Relaxed point defects in YPtSi (Pnma)

Each is one defect in a periodic cell, named by the atoms that it adds and removes. Nearby atoms may have rearranged, and its site needn't be the most stable one. Unless it was free, the lattice is the bulk crystal's, which may come from another functional.

One Y vacancy (Pt16Si16Y15), relaxed in r2SCAN:
47
Lattice="-7.0204 0 7.4453 7.0204 -8.5497 0 14.0408 -17.0994 14.8906" pbc="T T T"
Si -1.227 -0.989 2.976
Pt -1.382 -3.201 4.34
Si 8.306 -11.773 4.372
Pt 5.606 -7.481 4.366
Y 3.497 -5.335 5.186
Y -3.523 -1.077 5.186
Y 6.991 -9.611 5.92
Y -0.025 -5.406 6.031
Pt 9.124 -11.757 6.798
Pt 2.211 -7.481 6.8
Si 4.859 -7.481 6.796
Si -2.195 -3.197 6.771
Si 9.225 -13.893 8.088
Si 2.205 -9.618 8.088
Pt 4.912 -9.609 8.071
Pt -2.168 -5.308 8.085
Y 7.044 -11.73 8.934
Y 10.473 -16.031 9.649
Y 3.543 -11.755 9.663
Si -1.227 -5.423 10.421
Pt 8.408 -13.887 10.5
Pt 1.387 -9.625 10.5
Si 5.696 -9.607 10.523
Si 15.327 -20.288 11.817
Si 8.279 -16.031 11.753
Pt 12.646 -16.031 11.833
Pt 5.638 -11.76 11.785
Y 10.488 -13.894 12.647
Y 3.468 -9.618 12.647
Y 6.991 -13.9 13.365
Y 14.016 -18.105 13.477
Pt 16.145 -20.304 14.243
Pt 9.115 -16.031 14.243
Si 4.825 -11.765 14.216
Si 11.808 -16.031 14.264
Si 16.228 -22.449 15.529
Si 9.207 -18.162 15.529
Pt 11.873 -18.204 15.53
Pt 4.912 -13.903 15.516
Y 14.064 -20.332 16.379
Y 7.048 -16.031 16.399
Y 17.656 -24.58 17.088
Y 10.564 -20.306 17.109
Pt 15.434 -22.444 17.979
Pt 8.414 -18.167 17.979
Si 5.696 -13.905 17.969
Si 15.358 -24.58 19.257
